Relaxed structures: Imm2 Cu2SnTe3(121) on R-3c CaCO3(10-11)

2 cells of Cu2SnTe3(121) on 4 of CaCO3(10-11), with [3-1-1] along [1-210]; the film is strained by +3.6% and +1.9% in the plane and −2.4% along its normal. The learned potential PET-MAD placed the film on the substrate, for up to three pairs of terminations. DFT then relaxed up to 6 Å on each side of the interface, with the rest of the substrate held and the rest of the film rigid, and the same atoms of each slab alone.

The slab of R-3c CaCO3(10-11) alone (36 C, 36 Ca and 108 O atoms), relaxed in r2SCAN+rVV10:
180
Lattice="10.0129 0 0 0 11.5553 0 0 0 32" pbc="T T F"
O 2.777 4.423 6.663
O 7.784 4.423 6.663
O 0.807 1.594 6.974
O 5.813 1.594 6.974
Ca 0.015 3.711 6.964
Ca 5.021 3.711 6.964
O 3.828 0.599 7.139
O 8.835 0.599 7.139
C 2.392 5.277 7.532
C 7.399 5.277 7.532
O 1.149 5.644 7.538
O 6.155 5.644 7.538
C 5.005 0.746 7.552
C 10.011 0.746 7.552
O 3.205 5.734 8.433
O 8.212 5.734 8.433
O 0.44 0.129 8.612
O 5.447 0.129 8.612
Ca 2.389 1.366 8.659
Ca 7.395 1.366 8.659
Ca 4.971 7.295 8.705
Ca 9.978 7.295 8.705
O 1.853 8.537 8.67
O 6.86 8.537 8.67
O 4.02 3.015 8.892
O 9.026 3.015 8.892
O 1.138 3.311 9.459
O 6.144 3.311 9.459
C 2.484 8.922 9.69
C 7.49 8.922 9.69
O 3.779 8.967 9.692
O 8.786 8.967 9.692
C 4.897 3.31 9.776
C 9.904 3.31 9.776
O 3.183 0.581 10.702
O 8.19 0.581 10.702
Ca 2.491 4.878 10.684
Ca 7.498 4.878 10.684
O 0.688 6.367 10.69
O 5.694 6.367 10.69
Ca 0.004 10.665 10.669
Ca 5.011 10.665 10.669
O 1.867 9.273 10.777
O 6.874 9.273 10.777
O 4.508 3.661 10.94
O 9.514 3.661 10.94
O 1.236 0.862 11.729
O 6.243 0.862 11.729
O 3.743 6.588 11.742
O 8.749 6.588 11.742
C 2.521 0.836 11.773
C 7.527 0.836 11.773
C 0.02 6.605 11.77
C 5.027 6.605 11.77
Ca 0 2.524 12.829
Ca 5.006 2.524 12.829
O 1.858 3.96 12.796
O 6.864 3.96 12.796
Ca 2.503 8.302 12.829
Ca 7.51 8.302 12.829
O 4.361 9.738 12.796
O 9.367 9.738 12.796
O 3.149 1.088 12.862
O 8.155 1.088 12.862
O 0.645 6.866 12.862
O 5.652 6.866 12.862
C 2.503 4.24 13.878
O 3.794 4.24 13.878
C 7.51 4.24 13.878
O 8.8 4.24 13.878
C 0 10.017 13.878
O 1.291 10.017 13.878
C 5.006 10.017 13.878
O 6.297 10.017 13.878
Ca 2.503 0.177 14.928
Ca 7.51 0.177 14.928
O 0.645 1.613 14.895
O 5.652 1.613 14.895
Ca 0 5.955 14.928
Ca 5.006 5.955 14.928
O 3.149 7.391 14.895
O 8.155 7.391 14.895
O 1.858 4.519 14.961
O 6.864 4.519 14.961
O 4.361 10.297 14.961
O 9.367 10.297 14.961
C 0 1.893 15.977
O 3.716 1.893 15.977
C 5.006 1.893 15.977
O 8.722 1.893 15.977
O 1.212 7.671 15.977
C 2.503 7.671 15.977
O 6.219 7.671 15.977
C 7.51 7.671 15.977
Ca 2.503 3.609 17.027
Ca 7.51 3.609 17.027
O 4.361 5.045 16.994
O 9.367 5.045 16.994
Ca 0 9.386 17.027
Ca 5.006 9.386 17.027
O 1.858 10.822 16.994
O 6.864 10.822 16.994
O 0.645 2.173 17.06
O 5.652 2.173 17.06
O 3.149 7.95 17.06
O 8.155 7.95 17.06
C 0 5.324 18.076
O 1.291 5.324 18.076
C 5.006 5.324 18.076
O 6.297 5.324 18.076
C 2.503 11.102 18.076
O 3.794 11.102 18.076
C 7.51 11.102 18.076
O 8.8 11.102 18.076
Ca 0 1.262 19.126
Ca 5.006 1.262 19.126
O 3.149 2.698 19.093
O 8.155 2.698 19.093
Ca 2.503 7.04 19.126
Ca 7.51 7.04 19.126
O 0.645 8.476 19.093
O 5.652 8.476 19.093
O 4.361 5.604 19.159
O 9.367 5.604 19.159
O 1.858 11.381 19.159
O 6.864 11.381 19.159
O 1.242 2.947 20.242
C 7.525 2.939 20.185
C 2.528 2.957 20.189
O 6.24 2.963 20.212
C 0.018 8.688 20.191
O 8.747 8.696 20.224
O 3.748 8.758 20.25
C 5.035 8.769 20.185
O 1.935 5.864 20.963
O 7.061 5.909 21.042
O 9.561 0.194 21.144
O 4.257 0.28 21.153
Ca 5.026 4.695 21.233
O 5.721 9.049 21.238
O 8.188 3.149 21.272
O 3.203 3.22 21.258
Ca 9.974 4.66 21.27
O 0.694 8.883 21.269
Ca 2.392 10.478 21.331
Ca 7.58 10.49 21.284
C 2.419 6.204 22.099
C 4.914 0.606 22.223
O 6.21 0.575 22.177
C 7.433 6.247 22.218
C 9.982 0.615 22.306
O 3.685 6.324 22.268
O 1.254 0.628 22.504
O 8.684 6.241 22.542
O 1.603 6.386 23.072
O 6.55 6.528 23.099
O 9.169 0.969 23.199
Ca 7.319 2.261 23.235
Ca 4.879 8.176 23.203
O 4.314 0.96 23.282
Ca 2.534 2.371 23.282
Ca 0.002 8.119 23.34
O 8.147 9.461 23.268
O 5.501 3.773 23.398
O 2.686 9.198 23.508
O 0.655 3.78 23.623
O 8.541 3.866 24.333
C 7.581 8.886 24.29
C 9.769 4.249 24.411
C 4.893 4.275 24.432
O 3.602 4.094 24.53
C 2.546 8.455 24.56
O 6.378 9.095 24.587
O 3.555 7.769 25.003
O 8.312 8.034 24.955
Ca 7.61 5.887 25.05
O 1.412 8.261 25.117
Ca 2.262 5.87 25.17
O 5.516 4.931 25.317
O 0.03 5.178 25.27

The strained slab of Imm2 Cu2SnTe3(121) alone (16 Cu, 8 Sn and 24 Te atoms), relaxed in r2SCAN+rVV10:
48
Lattice="10.0129 0 0 0 11.5553 0 0 0 25.6" pbc="T T F"
Te 4.967 6.718 7.234
Sn 1.012 9.751 7.183
Te 0.249 0.958 7.423
Te 8.574 8.229 7.909
Te 3 2.098 7.975
Sn 5.302 4.295 8.374
Cu 9.409 6.122 8.98
Cu 4.212 0.166 9.075
Te 7.98 4.06 9.239
Cu 8.689 1.568 9.387
Cu 3.708 7.273 9.361
Te 2.768 9.671 9.421
Te 6.544 0.251 10.06
Te 1.614 5.968 10.148
Sn 7.613 9.201 10.351
Sn 2.47 3.301 10.492
Te 5.617 7.245 11.13
Te 0.483 1.322 11.194
Cu 6.675 4.831 11.344
Cu 1.607 10.576 11.513
Te 4.691 3.344 12.239
Te 9.656 9.086 12.276
Cu 5.542 0.882 12.401
Cu 0.536 6.659 12.401
Te 8.544 5.202 13.15
Te 3.538 10.979 13.15
Sn 9.637 2.636 13.528
Sn 4.631 8.414 13.528
Te 7.503 0.775 14.105
Te 2.496 6.553 14.105
Cu 3.552 4.209 14.433
Cu 8.559 9.987 14.433
Te 1.774 2.563 15.339
Te 6.78 8.341 15.339
Cu 2.694 0.13 15.489
Cu 7.7 5.908 15.489
Te 5.646 4.371 15.941
Te 0.64 10.149 15.941
Sn 6.421 1.73 16.612
Sn 1.415 7.508 16.612
Cu 0.01 3.395 16.956
Cu 5.017 9.172 16.956
Te 4.391 0.035 17.401
Te 9.398 5.813 17.401
Cu 9.552 0.11 17.481
Cu 4.546 5.887 17.481
Te 8.46 2.032 18.47
Te 3.454 7.81 18.47
